Relaxed structures: AlAs0.375P0.625/AlAs0.9375P0.0625 on GaAs(001)

Each layer is strained to the substrate's lattice, and an alloy is one quasirandom cell.

A superlattice of the two layers (Al48As34P14), relaxed in r2SCAN:
96
Lattice="7.9917 0 0 0 7.9917 0 0 0 33.2238" pbc="T T T"
Al 7.945 0.005 0.658
Al 4.044 4.007 0.682
Al 7.945 3.991 0.658
Al 4.044 7.981 0.682
As 1.989 4.003 2.029
P 6.004 4.002 2.04
As 1.989 7.985 2.029
P 6.004 7.986 2.04
Al 1.996 1.998 3.418
Al 5.998 1.998 3.353
Al 1.955 5.994 3.447
Al 6.035 5.994 3.381
As 4.012 1.998 4.792
As 7.976 1.998 4.794
As 4.01 5.994 4.783
P 7.976 5.994 4.775
Al 7.986 4.047 6.148
Al 7.986 7.941 6.148
Al 4.001 4 6.195
Al 4.001 7.987 6.195
P 1.982 4.011 7.487
P 6.009 4.011 7.485
P 1.982 7.976 7.487
P 6.009 7.976 7.485
Al 1.949 1.998 8.786
Al 6.041 1.998 8.767
Al 1.994 5.994 8.83
Al 5.998 5.994 8.812
As 4.008 1.998 10.138
P 7.978 1.998 10.136
P 4.01 5.994 10.133
P 7.979 5.994 10.136
Al 7.949 3.999 11.45
Al 7.949 7.989 11.45
Al 4.041 4.046 11.496
Al 4.041 7.941 11.496
As 1.983 4.013 12.835
P 6.011 4.012 12.836
As 1.983 7.975 12.835
P 6.011 7.975 12.836
Al 5.997 1.998 14.135
Al 1.997 1.998 14.211
Al 6.049 5.994 14.186
Al 1.941 5.994 14.263
As 4.017 1.998 15.582
As 7.972 1.998 15.584
As 4.015 5.994 15.579
P 7.971 5.994 15.602
Al 4.007 4 16.991
Al 7.98 4.032 16.961
Al 4.007 7.988 16.991
Al 7.98 7.956 16.961
As 1.988 4.001 18.379
As 6.003 4.001 18.403
As 1.988 7.987 18.379
As 6.003 7.987 18.403
Al 1.986 1.998 19.794
Al 6.006 1.998 19.808
Al 1.996 5.994 19.8
Al 5.996 5.994 19.815
As 0.004 1.998 21.237
As 3.992 1.998 21.203
As 0.004 5.994 21.221
As 3.992 5.994 21.215
Al 3.995 0.002 22.622
Al 0.001 4.005 22.644
Al 3.995 3.994 22.622
Al 0.001 7.982 22.644
As 2.007 4.005 24.047
As 5.985 4.005 24.047
As 2.007 7.983 24.047
As 5.985 7.983 24.047
Al 2.001 1.998 25.44
Al 5.991 1.998 25.444
Al 2.042 5.994 25.476
Al 5.95 5.994 25.48
As 0.003 1.998 26.85
As 0.003 5.994 26.848
P 3.993 5.994 26.849
As 3.993 1.998 26.853
Al 3.991 4.039 28.219
Al 3.991 7.948 28.219
Al 0.005 3.998 28.259
Al 0.005 7.99 28.259
As 5.982 4.002 29.641
As 5.982 7.986 29.641
As 2.01 4.002 29.665
As 2.01 7.985 29.665
Al 5.976 1.998 31.047
Al 2.015 1.998 31.08
Al 1.999 5.994 31.087
Al 5.993 5.994 31.054
As 4.013 1.998 32.501
As 7.974 1.998 32.459
As 4.013 5.994 32.483
As 7.975 5.994 32.478
